Relaxed point defects in Ca (Fm-3m)

Each is one defect in a periodic cell, named by the atoms that it adds and removes. Nearby atoms may have rearranged, and its site needn't be the most stable one. Unless it was free, the lattice is the bulk crystal's, which may come from another functional.

One interstitial H atom (Ca32H, net moment 0.9 μB), relaxed in r2SCAN with the lattice free:
33
Lattice="0 0 -11.1245 11.1245 0 0 0 -11.1245 0" pbc="T T T"
Ca 5.583 -11.106 -11.106
Ca 2.796 -8.32 -11.106
Ca 8.369 -8.336 -11.114
Ca 0.014 -5.55 -11.106
Ca 5.567 -5.534 -11.114
Ca 8.352 -2.764 -11.106
Ca 2.796 -11.106 -8.32
Ca 8.369 -11.113 -8.336
Ca 0.021 -8.336 -8.336
Ca 5.576 -8.326 -8.327
Ca 2.789 -5.534 -8.336
Ca 8.359 -5.544 -8.327
Ca 0.014 -2.764 -8.32
Ca 5.567 -2.757 -8.336
Ca 0.014 -11.106 -5.551
Ca 2.796 -2.764 -5.551
Ca 5.567 -11.113 -5.534
Ca 2.789 -8.336 -5.534
Ca 8.359 -8.326 -5.544
Ca 0.021 -5.534 -5.534
Ca 5.576 -5.544 -5.544
Ca 8.369 -2.757 -5.534
Ca 8.352 -11.106 -2.764
Ca 0.014 -8.32 -2.764
Ca 5.567 -8.336 -2.757
Ca 2.796 -5.55 -2.764
Ca 8.369 -5.534 -2.757
Ca 5.583 -2.764 -2.764
Ca 0.082 -2.696 -2.696
Ca 2.729 -0.05 -2.696
H 1.405 -1.373 -1.373
Ca 2.729 -2.696 -0.05
Ca 0.082 -0.05 -0.05
